Relaxed structures from a DFT study of interstitial H near the interface of Si3N4 on the polar faces of Al0.25Ga0.75N

They can include metastable forms and reference structures, such as a clean host or a free molecule. Learned potentials proposed many of the starting structures, and made any amorphous part.

A periodic cell (Al20Ga55H22N146Si50, net moment 1 μB), relaxed in HSE06:
293
Lattice="11.4786 0 0 -0.4415 11.4701 0 -0.3003 -0.2072 23.7841" pbc="T T T"
H 7.317 10.3 0.02
N 10.201 1.197 0.47
N 0.041 6.629 0.531
N 9.175 4.406 0.675
N 6.995 1.975 0.794
N 3.834 2.711 0.829
N 0.753 3.519 0.833
N 6.093 5.022 0.761
N 2.129 8.895 0.841
N 10.568 9.677 0.825
N 4.306 11.074 0.769
N 1.642 0.41 0.949
N 8.311 7.37 0.918
N 5.252 8.039 0.911
N 3.106 5.803 0.959
N 7.478 10.415 1.008
Ga 8.747 2.493 1.239
Al 0.411 1.672 1.349
Ga 10.145 7.854 1.334
Al 9.259 10.965 1.321
Ga 6.543 0.268 1.416
Ga 3.366 0.89 1.434
Ga 5.692 3.186 1.393
Ga 10.954 4.869 1.39
Ga 7.837 5.571 1.438
Al 4.77 6.265 1.45
Ga 1.792 7.046 1.369
Al 0.844 10.185 1.419
Ga 2.584 4.091 1.45
Ga 6.994 8.626 1.547
Ga 3.907 9.325 1.491
N 8.8 2.504 3.245
N 9.237 10.927 3.237
N 0.366 1.744 3.265
N 10.972 4.837 3.303
N 10.112 7.833 3.293
N 0.868 10.067 3.325
N 6.536 0.196 3.365
N 3.501 0.946 3.38
N 5.671 3.314 3.351
N 2.586 4.044 3.394
N 7.835 5.542 3.36
N 4.839 6.322 3.368
N 1.743 7.104 3.367
N 3.908 9.313 3.415
N 6.959 8.605 3.453
Ga 1.695 0.436 3.914
Ga 10.107 1.233 3.939
Ga 7.006 2.003 3.922
Ga 0.816 3.507 3.95
Ga 9.208 4.277 3.939
Al 3.055 5.817 3.906
Ga 10.556 9.637 3.934
Ga 3.913 2.746 3.983
Al 6.1 5.048 3.97
Ga -0.024 6.598 3.987
Ga 8.342 7.334 3.979
Al 5.226 8.071 4.012
Al 2.149 8.848 3.989
Ga 7.462 10.427 3.969
Ga 4.355 11.135 4.03
N 3.024 5.823 5.83
N 1.706 0.441 5.888
N 10.108 1.213 5.891
N 6.998 1.946 5.894
N 3.91 2.737 5.925
N 0.796 3.519 5.899
N 9.258 4.285 5.884
N 6.127 5.032 5.855
N -0.013 6.539 5.939
N 8.352 7.352 5.916
N 5.207 8.119 5.891
N 2.179 8.845 5.886
N 10.546 9.633 5.888
N 7.434 10.446 5.92
N 4.381 11.118 5.98
Al 6.559 0.203 6.529
Ga 8.771 2.486 6.504
Ga 5.683 3.249 6.527
Ga 2.583 4.038 6.514
Al 10.996 4.766 6.488
Ga 7.892 5.55 6.497
Ga 4.793 6.308 6.51
Al 1.756 7.08 6.458
Ga 10.131 7.855 6.543
Ga 6.99 8.636 6.506
Al 3.907 9.354 6.519
Ga 9.222 10.902 6.547
Ga 3.465 0.951 6.558
Ga 0.399 1.718 6.55
Ga 0.842 10.128 6.55
N 1.788 7.076 8.335
N 6.546 0.208 8.434
N 8.765 2.492 8.445
N 11.008 4.722 8.368
N 7.856 5.552 8.435
N 6.965 8.621 8.45
N 3.935 9.318 8.41
N 3.435 0.986 8.519
N 0.431 1.669 8.518
N 5.649 3.278 8.485
N 2.629 3.99 8.477
N 4.86 6.304 8.467
N 10.153 7.866 8.502
N 0.854 10.163 8.527
N 9.223 10.896 8.499
Ga 0.036 6.517 8.919
Ga 9.222 4.299 9.015
Al 6.137 5.025 9.048
Ga 8.338 7.359 9.034
Al 5.239 8.081 9.024
Ga 10.097 1.228 9.101
Ga 6.992 1.991 9.086
Al 3.917 2.742 9.095
Ga 0.867 3.477 9.127
Ga 3.061 5.794 9.088
Ga 2.165 8.829 9.101
Ga 7.435 10.405 9.091
Ga 4.32 11.12 9.06
Al 1.733 0.427 9.164
Ga 10.569 9.676 9.22
N 0.344 6.258 10.789
N 9.22 4.333 10.943
N 6.183 4.99 10.943
N 8.273 7.433 10.942
N 5.192 8.087 10.914
N 10.061 1.359 11.035
N 3.934 2.741 10.995
N 3.081 5.792 11.035
N 4.263 11.034 11.003
N 1.712 0.415 11.084
N 7.044 1.982 11.059
N 0.876 3.392 11.133
H -0.342 7.011 11.087
N 2.165 8.769 11.075
N 7.416 10.435 11.058
N 10.516 9.932 11.249
Ga 11.018 4.719 11.539
Ga 6.449 0.179 11.595
Al 0.368 1.642 11.646
Al 8.777 2.612 11.568
Ga 5.686 3.231 11.626
Ga 7.897 5.649 11.582
Ga 4.855 6.257 11.559
Ga 6.925 8.633 11.584
Al 3.907 9.257 11.594
Ga 3.483 0.954 11.699
Al 1.799 6.999 11.689
Ga 9.909 8.175 11.715
Ga 2.64 4.023 11.77
Ga 9.08 11.141 11.78
Ga 0.933 10.098 11.877
H 0.21 1.431 13.224
H 3.711 1.128 13.286
N 6.081 0.039 13.43
N 8.926 2.967 13.381
N 10.78 5.225 13.429
N 8.066 5.787 13.5
N 5.018 6.106 13.464
N 1.371 7.16 13.533
N 6.946 8.296 13.472
N 9.936 7.876 13.576
N 4.029 8.688 13.555
N 5.562 3.148 13.733
N 2.946 4.288 13.653
N 8.996 0.038 13.816
N 1.548 9.833 13.822
H -0.032 4.583 13.892
Si 9.142 4.586 13.926
H 4.233 9.623 13.943
H 6.531 3.399 13.954
Si 8.346 7.418 14.045
Si -0.247 6.87 14.097
Si 5.459 7.623 14.054
Si 4.543 4.659 14.217
H 0.435 2.658 14.293
Si 2.355 8.352 14.318
H 9.301 11.013 14.354
Si 5.585 1.366 14.456
Si 6.934 11.215 14.501
Si 8.818 1.754 14.573
N 0.539 3.408 14.985
Si 2.163 3.915 15.114
Si 0.874 10.615 15.111
N 7.24 1.411 15.159
N 1.507 0.816 15.383
N 10.649 10.666 15.53
N 9.2 4.334 15.59
N 3.352 2.751 15.705
N 8.415 7.841 15.748
N 4.64 0.484 15.772
N 10.087 1.856 15.765
N 5.654 7.67 15.763
N 6.567 10.194 15.795
N -0.409 6.798 15.857
Si 10.61 3.474 16.017
N 4.684 4.843 15.95
N 2.778 8.056 16.009
Si -0.117 0.82 16.137
Si 3.006 1.191 16.145
H 9.032 5.118 16.204
N 1.929 5.262 16.245
Si 6.999 8.601 16.305
N 1.256 10.032 16.748
Si 4.514 3.353 16.843
Si 9.783 7.586 16.751
Si 4.34 7.942 16.754
Si 5.245 10.88 16.782
H 6.393 2.065 16.929
Si 0.474 5.763 16.997
Si 3.419 5.402 17.055
Si -0.394 10.209 17.148
Si 2.481 9.175 17.447
N 4.212 9.591 17.378
N 11.059 4.222 17.462
N 5.667 2.369 17.582
H 6.798 6.062 17.699
N 2.573 1.366 17.789
N 10.275 8.923 17.788
N -0.167 0.324 17.859
N 9.392 6.434 17.946
N 6.823 0.133 18.036
N 4.027 6.712 17.954
N 7.051 8.783 18.015
N 3.475 4.015 18.06
H 2.007 0.633 18.189
N 0.59 6.757 18.433
H 8.725 2.156 18.543
Si 7.918 6.002 18.652
Si 7.346 10.373 18.736
Si 2.66 2.738 18.798
Si 10.051 3.901 18.901
Si 5.883 1.291 19.012
N 9.638 2.22 18.98
N 8.344 4.438 19.198
Si 10.559 6.521 19.228
N 2.091 8.854 19.184
Si 10.347 0.694 19.278
N 8.958 10.682 19.355
Si 10.091 9.306 19.489
Si 6.485 8.133 19.575
Si 4.257 6.286 19.672
N 4.966 -0.059 19.812
N 1.29 3.037 19.827
Si 1.589 7.272 19.783
N 10.924 4.986 19.929
N 3.807 2.299 19.976
N 5.41 4.914 20.027
N 2.547 5.867 20.125
N 7.485 6.87 20.103
N 4.878 7.932 20.123
N 6.386 2.493 20.224
N 9.884 7.781 20.169
N 6.625 9.762 20.176
Si 7.095 4.062 20.294
N 2.126 0.325 20.358
N -0.042 9.897 20.438
Si 1.704 10.069 20.425
Si 1.115 4.665 20.468
Si 4.883 3.375 20.611
Si 3.759 0.737 20.654
Si 4.77 9.747 20.654
Si 1.117 1.605 20.906
N 10.978 0.939 20.997
H -0.398 10.71 20.952
Si 8.681 7.38 21.32
H 0.135 8.224 21.346
N 0.683 7.366 21.396
N 3.127 9.894 21.519
Si 7.249 10.097 21.771
N 8.364 0.279 22.024
N 7.341 4.326 22.032
N 0.764 4.831 22.181
N 9.536 6.033 22.212
N 8.188 8.747 22.177
N 4.058 0.942 22.331
N 4.5 3.646 22.267
N 5.519 10.15 22.256
H 7.562 0.827 22.352
Si 9.805 1.254 22.377
N 1.661 2.299 22.393
N 10.103 3.034 22.382
H 5.456 6.139 22.395
Si -0.176 6.24 22.492
Si 8.952 4.406 22.686
Si 5.758 4.749 22.792
Si 4.042 10.83 22.805
Si 3.415 2.413 22.894
Si 0.362 3.35 22.894
H 1.897 8.677 23.605
H 10.218 9.453 23.587
H 7.957 7.328 23.694
H 4.985 7.885 23.676

A periodic cell (Al20Ga55H22N146Si50, charge -1), relaxed in HSE06:
293
Lattice="11.4786 0 0 -0.4415 11.4701 0 -0.3003 -0.2072 23.7841" pbc="T T T"
H 7.274 10.329 0.011
N 10.195 1.202 0.465
N 0.036 6.631 0.523
N 9.17 4.407 0.669
N 6.989 1.979 0.791
N 3.83 2.716 0.823
N 0.748 3.523 0.826
N 6.086 5.025 0.756
N 2.121 8.902 0.829
N 10.559 9.684 0.812
N 4.304 11.077 0.763
N 1.634 0.42 0.941
N 3.099 5.806 0.94
N 8.299 7.373 0.908
N 5.239 8.042 0.9
N 7.465 10.423 0.995
Ga 8.738 2.498 1.248
Ga 10.135 7.86 1.324
Al 9.246 10.97 1.312
Ga 6.536 0.276 1.429
Ga 3.361 0.894 1.428
Al 0.402 1.68 1.35
Ga 5.686 3.19 1.396
Ga 10.948 4.871 1.388
Ga 7.83 5.572 1.435
Al 4.76 6.269 1.446
Ga 1.788 7.051 1.363
Al 0.836 10.192 1.41
Ga 2.577 4.097 1.451
Ga 6.981 8.634 1.535
Ga 3.898 9.329 1.487
N 9.222 10.94 3.222
N 0.35 1.762 3.258
N 8.789 2.514 3.25
N 5.661 3.321 3.349
N 10.959 4.846 3.295
N 1.732 7.112 3.35
N 10.095 7.84 3.275
N 0.86 10.08 3.311
N 6.525 0.205 3.371
N 3.498 0.957 3.367
N 2.572 4.055 3.392
N 7.821 5.542 3.353
N 4.824 6.33 3.362
N 6.939 8.618 3.438
N 3.895 9.323 3.406
Ga 1.686 0.457 3.899
Ga 10.097 1.239 3.945
Ga 6.996 2.013 3.935
Al 3.039 5.83 3.915
Ga 10.543 9.649 3.919
Ga 3.901 2.756 3.986
Ga 0.799 3.524 3.965
Ga 9.201 4.287 3.953
Al 6.085 5.056 3.972
Ga -0.036 6.608 3.979
Ga 8.318 7.34 3.962
Al 5.209 8.081 4.014
Al 2.136 8.854 3.985
Ga 7.454 10.434 3.976
Ga 4.341 11.141 4.038
N 3.001 5.841 5.83
N 1.699 0.49 5.851
N 10.098 1.22 5.893
N 6.988 1.955 5.901
N 3.896 2.755 5.922
N 0.771 3.553 5.914
N 9.252 4.299 5.898
N 6.102 5.041 5.852
N -0.033 6.558 5.913
N 8.309 7.353 5.881
N 5.181 8.132 5.889
N 2.161 8.851 5.872
N 10.535 9.648 5.855
N 7.428 10.452 5.922
N 4.366 11.126 5.985
Al 6.55 0.206 6.539
Ga 8.767 2.493 6.52
Ga 5.668 3.259 6.535
Ga 2.568 4.056 6.522
Al 10.983 4.815 6.535
Ga 7.869 5.556 6.498
Ga 4.769 6.322 6.517
Al 1.719 7.093 6.478
Ga 10.093 7.863 6.5
Ga 6.967 8.641 6.508
Al 3.876 9.36 6.542
Ga 0.838 10.17 6.509
Ga 3.452 0.968 6.562
Ga 0.386 1.744 6.556
Ga 9.226 10.9 6.568
N 1.742 7.068 8.346
N 6.545 0.206 8.439
N 10.991 4.813 8.426
N 7.816 5.534 8.43
N 10.024 7.866 8.396
N 6.923 8.625 8.449
N 3.887 9.321 8.427
N 0.886 10.302 8.419
N 3.446 1.021 8.52
N 0.416 1.728 8.522
N 8.766 2.491 8.458
N 5.637 3.283 8.49
N 2.615 4.007 8.479
N 4.828 6.314 8.474
N 9.25 10.876 8.514
Ga 9.209 4.31 9.028
Ga 8.29 7.349 9.003
Al 5.197 8.098 9.033
Al 1.73 0.488 9.142
Ga 10.1 1.208 9.111
Ga 6.986 1.991 9.089
Al 3.904 2.766 9.1
Ga 0.834 3.539 9.126
Al 6.104 5.031 9.051
Ga 3.016 5.82 9.081
Ga -0.044 6.682 9.053
Ga 2.035 8.859 9.144
Ga 7.454 10.398 9.088
Ga 4.303 11.117 9.059
Ga 10.676 9.599 9.212
H 0.337 8.487 9.826
N 6.129 5.005 10.946
N 8.354 7.382 10.921
N 5.222 8.085 10.926
N 3.905 2.771 11.003
N 9.187 4.304 10.957
N 2.964 5.842 11.036
N -0.028 6.586 10.991
N 4.274 11.054 11.004
N 1.698 0.453 11.081
N 10.066 1.302 11.056
N 7.036 1.981 11.063
N 0.823 3.484 11.128
N 2.223 8.815 11.137
N 7.431 10.413 11.055
N 10.531 9.797 11.305
Ga 10.963 4.836 11.539
Ga 6.469 0.167 11.586
Al 0.357 1.698 11.638
Al 8.783 2.575 11.577
Ga 5.671 3.233 11.622
Ga 7.868 5.623 11.576
Ga 4.78 6.275 11.554
Ga 10.12 7.912 11.605
Ga 6.996 8.594 11.563
Al 3.949 9.273 11.617
Ga 3.482 0.967 11.689
Al 1.664 7.076 11.678
Ga 2.599 4.061 11.773
Ga 9.128 11.037 11.774
Ga 0.937 10.108 11.865
H 0.244 1.511 13.222
H 3.763 1.139 13.287
N 6.09 0.013 13.423
N 8.928 2.939 13.391
N 10.788 5.178 13.474
N 8.069 5.759 13.5
N 5.002 6.099 13.457
N 9.987 7.792 13.505
N 6.978 8.268 13.457
N 1.389 7.146 13.562
N 4.065 8.683 13.578
N 5.563 3.139 13.729
N 2.941 4.271 13.66
N 9.001 0.015 13.831
N 1.582 9.829 13.836
H 6.532 3.388 13.949
H -0.029 4.514 13.895
Si 9.143 4.557 13.935
Si 8.393 7.399 14.006
Si 5.487 7.606 14.043
H 4.27 9.613 13.973
Si -0.22 6.824 14.115
Si 4.542 4.648 14.21
H 0.444 2.639 14.311
Si 2.381 8.343 14.316
Si 5.577 1.345 14.434
H 9.301 10.986 14.366
Si 6.94 11.199 14.496
Si 8.819 1.725 14.578
N 0.551 3.371 15.024
Si 2.168 3.898 15.124
Si 0.895 10.597 15.12
N 7.233 1.393 15.155
N 1.518 0.8 15.388
N 10.67 10.646 15.541
N 9.192 4.308 15.606
N 3.363 2.736 15.709
N 8.457 7.85 15.718
N 4.645 0.464 15.771
N 10.085 1.833 15.778
N 5.685 7.645 15.76
N 6.576 10.177 15.791
N 4.691 4.831 15.946
N -0.393 6.781 15.873
Si 10.608 3.452 16.029
N 2.801 8.041 16.017
Si -0.106 0.805 16.135
Si 3.016 1.176 16.146
H 9.038 5.103 16.208
N 1.937 5.245 16.258
Si 7.028 8.587 16.287
Si 9.801 7.579 16.747
Si 4.368 7.928 16.748
Si 4.526 3.342 16.838
N 1.28 10.024 16.764
Si 5.258 10.864 16.774
H 6.394 2.043 16.911
Si 0.483 5.746 17.006
Si 3.433 5.393 17.053
Si -0.37 10.199 17.157
Si 2.505 9.156 17.447
N 4.238 9.573 17.384
N 11.058 4.211 17.471
N 5.68 2.355 17.576
H 6.805 6.052 17.697
N 2.584 1.356 17.792
N 10.295 8.912 17.793
N -0.152 0.315 17.865
N 9.396 6.432 17.946
N 6.838 0.121 18.032
N 4.048 6.699 17.953
N 7.077 8.769 18.005
N 3.492 4.006 18.061
H 2.013 0.626 18.188
N 0.599 6.742 18.443
H 8.747 2.141 18.507
Si 7.926 5.994 18.65
Si 7.361 10.36 18.728
Si 2.667 2.732 18.794
Si 10.055 3.89 18.906
Si 5.901 1.281 19.003
N 9.641 2.209 18.983
N 8.349 4.431 19.199
Si 10.563 6.513 19.228
N 2.106 8.841 19.188
Si 10.357 0.684 19.277
N 8.969 10.672 19.356
Si 10.102 9.297 19.489
Si 6.495 8.126 19.566
Si 4.267 6.279 19.669
N 4.974 -0.061 19.808
N 1.293 3.031 19.821
Si 1.598 7.263 19.787
N 10.925 4.978 19.933
N 3.803 2.298 19.982
N 5.419 4.907 20.025
N 2.558 5.859 20.127
N 7.491 6.862 20.1
N 4.889 7.926 20.12
N 6.389 2.486 20.219
N 9.892 7.774 20.172
N 6.633 9.754 20.167
Si 7.098 4.055 20.291
N 2.133 0.318 20.359
N -0.031 9.888 20.44
Si 1.714 10.061 20.422
Si 1.119 4.658 20.465
Si 4.888 3.369 20.607
Si 4.779 9.743 20.648
Si 3.766 0.734 20.65
Si 1.123 1.6 20.902
N 10.985 0.934 20.997
H -0.387 10.703 20.953
Si 8.686 7.372 21.317
H 0.146 8.22 21.347
N 0.691 7.361 21.398
N 3.138 9.89 21.516
Si 7.258 10.091 21.764
N 8.37 0.275 22.017
N 7.342 4.321 22.028
N 0.767 4.827 22.177
N 9.538 6.027 22.207
N 8.194 8.741 22.169
N 5.528 10.151 22.249
H 7.567 0.819 22.35
N 4.064 0.941 22.326
N 4.503 3.644 22.262
Si 9.807 1.254 22.377
N 1.664 2.298 22.388
N 10.104 3.033 22.375
H 5.461 6.136 22.386
Si -0.174 6.237 22.49
Si 8.952 4.402 22.684
Si 5.758 4.747 22.789
Si 4.05 10.83 22.802
Si 3.417 2.413 22.89
Si 0.364 3.348 22.89
H 1.892 8.683 23.594
H 10.208 9.459 23.575
H 7.942 7.328 23.684
H 4.968 7.884 23.665

A periodic cell (Al20Ga55H22N146Si50, charge -1), relaxed in HSE06:
293
Lattice="11.4786 0 0 -0.4415 11.4701 0 -0.3003 -0.2072 23.7841" pbc="T T T"
H 7.294 10.333 0.013
N 10.203 1.197 0.467
N 0.041 6.629 0.525
N 9.177 4.405 0.67
N 6.993 1.977 0.779
N 3.834 2.71 0.825
N 0.753 3.517 0.829
N 6.092 5.024 0.755
N 2.125 8.899 0.837
N 10.569 9.68 0.821
N 4.308 11.075 0.767
N 1.641 0.413 0.948
N 3.099 5.803 0.944
N 8.309 7.372 0.907
N 5.245 8.04 0.9
N 7.475 10.423 0.999
Ga 8.742 2.493 1.242
Ga 10.144 7.858 1.33
Al 9.257 10.966 1.317
Ga 6.54 0.277 1.424
Ga 3.365 0.891 1.441
Al 0.411 1.674 1.356
Ga 5.692 3.186 1.392
Ga 10.956 4.87 1.388
Ga 7.837 5.573 1.433
Al 4.762 6.267 1.444
Ga 1.79 7.05 1.37
Al 0.843 10.188 1.427
Ga 2.583 4.092 1.452
Ga 6.989 8.631 1.532
Ga 3.902 9.328 1.491
N 8.794 2.507 3.24
N 9.236 10.934 3.228
N 0.363 1.751 3.267
N 5.665 3.317 3.342
N 10.972 4.844 3.295
N 7.831 5.543 3.349
N 10.107 7.84 3.282
N 0.867 10.074 3.33
N 6.527 0.208 3.365
N 3.499 0.952 3.383
N 2.58 4.047 3.392
N 4.825 6.326 3.356
N 1.731 7.114 3.357
N 6.951 8.615 3.434
N 3.899 9.32 3.409
Ga 1.693 0.443 3.927
Ga 10.102 1.238 3.941
Ga 6.998 2.014 3.938
Ga 9.21 4.279 3.936
Al 3.035 5.825 3.909
Ga 10.552 9.642 3.938
Ga 3.912 2.754 3.996
Ga 0.808 3.517 3.963
Al 6.09 5.053 3.962
Ga -0.033 6.606 3.993
Ga 8.333 7.341 3.967
Al 5.218 8.077 4.003
Al 2.146 8.85 4.003
Ga 7.457 10.438 3.962
Ga 4.348 11.137 4.044
N 6.109 5.045 5.833
N 2.975 5.833 5.817
N 1.704 0.455 5.894
N 10.105 1.222 5.888
N 6.988 1.966 5.902
N 3.907 2.75 5.933
N 0.78 3.535 5.912
N 9.269 4.283 5.87
N -0.038 6.555 5.936
N 8.336 7.36 5.889
N 5.197 8.124 5.869
N 2.175 8.845 5.901
N 10.542 9.642 5.885
N 7.43 10.469 5.9
N 4.376 11.119 5.99
Al 6.553 0.218 6.537
Ga 8.768 2.495 6.513
Ga 2.573 4.046 6.523
Al 10.988 4.794 6.52
Ga 7.887 5.545 6.467
Ga 4.753 6.313 6.484
Al 1.716 7.087 6.493
Ga 6.979 8.652 6.486
Ga 9.216 10.912 6.543
Ga 3.466 0.961 6.574
Ga 0.392 1.731 6.559
Ga 5.678 3.284 6.566
Ga 10.099 7.865 6.553
Al 3.915 9.344 6.552
Ga 0.841 10.136 6.557
N 6.54 0.238 8.437
N 11.01 4.777 8.415
N 7.896 5.498 8.363
N 4.72 6.282 8.393
N 1.699 7.093 8.38
N 6.969 8.691 8.396
N 3.964 9.289 8.438
N 3.44 0.996 8.531
N 0.425 1.689 8.527
N 8.77 2.483 8.452
N 5.649 3.338 8.514
N 2.603 3.986 8.479
N 10.077 7.897 8.487
N 0.859 10.18 8.526
N 9.228 10.915 8.492
Ga 9.217 4.292 9.015
Ga -0.061 6.604 9.027
Ga 8.219 7.322 9.044
Ga 10.097 1.227 9.107
Ga 6.975 2.029 9.092
Al 3.921 2.77 9.103
Ga 0.848 3.503 9.129
Al 6.139 5.188 9.097
Ga 2.993 5.803 9.073
Al 5.326 7.969 9.082
Ga 2.185 8.841 9.108
Ga 7.433 10.424 9.071
Ga 4.325 11.104 9.064
Al 1.731 0.446 9.166
Ga 10.559 9.67 9.182
H 6.516 6.786 9.707
N 9.194 4.31 10.949
N 3.897 2.758 11.007
N 6.118 4.955 11.009
N 2.967 5.838 11.034
N -0.011 6.637 10.956
N 8.383 7.392 10.965
N 5.176 8.116 10.983
N 7.431 10.403 11.043
N 4.26 11.055 11.011
N 1.687 0.452 11.093
N 10.07 1.293 11.053
N 7.041 1.967 11.068
N 0.819 3.493 11.13
N 2.17 8.807 11.087
N 10.563 9.757 11.211
Ga 10.965 4.864 11.519
Ga 6.468 0.157 11.586
Al 0.354 1.707 11.645
Al 8.784 2.578 11.573
Ga 5.666 3.207 11.638
Ga 7.851 5.626 11.579
Ga 4.792 6.273 11.565
Ga 10.115 7.902 11.615
Ga 6.979 8.581 11.566
Al 3.908 9.285 11.622
Ga 3.476 0.969 11.7
Al 1.675 7.066 11.675
Ga 9.13 11.02 11.735
Ga 2.608 4.058 11.774
Ga 0.937 10.117 11.854
H 0.238 1.511 13.226
H 3.724 1.12 13.292
N 6.096 0.014 13.427
N 8.942 2.941 13.386
N 10.796 5.194 13.455
N 8.08 5.767 13.505
N 4.995 6.105 13.474
N 9.998 7.816 13.514
N 6.977 8.278 13.469
N 1.393 7.147 13.556
N 4.046 8.692 13.586
N 2.948 4.269 13.662
N 9.017 0.002 13.81
N 5.564 3.123 13.755
N 1.568 9.825 13.823
H -0.017 4.529 13.87
Si 9.151 4.562 13.927
H 6.536 3.378 13.958
Si 8.396 7.407 14.007
Si 5.482 7.615 14.046
H 4.25 9.623 13.98
Si -0.215 6.833 14.117
Si 4.548 4.646 14.218
H 0.448 2.647 14.302
Si 2.377 8.341 14.321
Si 5.604 1.344 14.45
H 9.314 10.977 14.355
Si 6.954 11.187 14.488
Si 8.837 1.719 14.565
N 0.554 3.382 15.013
Si 2.173 3.899 15.124
Si 0.896 10.599 15.114
N 7.26 1.381 15.155
N 1.525 0.801 15.385
N 10.672 10.649 15.538
N 9.204 4.312 15.597
N 3.362 2.739 15.717
N 8.462 7.85 15.721
N 4.657 0.468 15.774
N 10.097 1.834 15.77
N 5.683 7.651 15.763
N 6.585 10.177 15.793
N -0.387 6.781 15.873
Si 10.615 3.454 16.022
N 4.697 4.83 15.954
N 2.797 8.04 16.021
Si -0.099 0.806 16.136
Si 3.023 1.176 16.146
H 9.046 5.107 16.2
N 1.942 5.246 16.259
Si 7.03 8.585 16.288
Si 9.804 7.578 16.748
Si 4.528 3.341 16.843
Si 4.367 7.928 16.751
N 1.281 10.024 16.758
Si 5.266 10.864 16.776
H 6.404 2.049 16.92
Si 0.488 5.745 17.007
Si 3.436 5.391 17.058
Si -0.369 10.198 17.154
Si 2.505 9.158 17.448
N 4.238 9.575 17.383
N 11.063 4.208 17.468
N 5.685 2.356 17.58
H 6.809 6.051 17.695
N 2.59 1.352 17.793
N 10.3 8.911 17.792
N -0.149 0.313 17.864
N 9.401 6.429 17.946
N 6.843 0.12 18.034
N 4.049 6.699 17.956
N 7.079 8.767 18.007
N 3.494 4.005 18.066
H 2.026 0.619 18.193
N 0.603 6.74 18.443
H 8.746 2.139 18.517
Si 7.929 5.992 18.648
Si 7.365 10.358 18.73
Si 2.671 2.728 18.796
Si 10.059 3.888 18.903
Si 5.904 1.279 19.007
N 9.645 2.207 18.983
N 8.352 4.428 19.196
Si 10.567 6.51 19.229
N 2.107 8.841 19.187
Si 10.361 0.683 19.277
N 8.974 10.669 19.356
Si 10.107 9.295 19.488
Si 6.499 8.123 19.567
Si 4.27 6.277 19.671
N 4.979 -0.065 19.809
N 1.297 3.028 19.823
Si 1.601 7.261 19.788
N 10.929 4.975 19.932
N 3.809 2.294 19.983
N 5.422 4.904 20.026
N 2.561 5.858 20.129
N 7.496 6.859 20.099
N 4.893 7.924 20.122
N 6.394 2.484 20.221
N 9.896 7.772 20.171
N 6.637 9.752 20.169
Si 7.103 4.053 20.291
N 2.137 0.315 20.359
N -0.027 9.887 20.44
Si 1.718 10.059 20.424
Si 1.123 4.655 20.466
Si 4.892 3.366 20.609
Si 3.77 0.731 20.652
Si 4.783 9.74 20.65
Si 1.127 1.597 20.904
N 10.988 0.931 20.998
H -0.384 10.701 20.954
Si 8.69 7.37 21.317
H 0.149 8.217 21.349
N 0.695 7.358 21.398
N 3.141 9.887 21.517
Si 7.261 10.088 21.766
N 8.374 0.271 22.019
N 7.347 4.32 22.028
N 0.77 4.823 22.178
N 9.543 6.024 22.207
N 8.198 8.738 22.17
N 4.067 0.937 22.328
N 4.507 3.64 22.264
N 5.531 10.147 22.251
H 7.572 0.815 22.354
Si 9.812 1.249 22.379
N 1.667 2.294 22.39
N 10.108 3.029 22.376
H 5.461 6.132 22.384
Si -0.169 6.234 22.492
Si 8.957 4.399 22.684
Si 5.762 4.745 22.788
Si 4.052 10.827 22.805
Si 3.421 2.408 22.892
Si 0.367 3.343 22.893
H 1.891 8.684 23.602
H 10.227 9.459 23.583
H 7.957 7.33 23.683
H 4.972 7.887 23.666
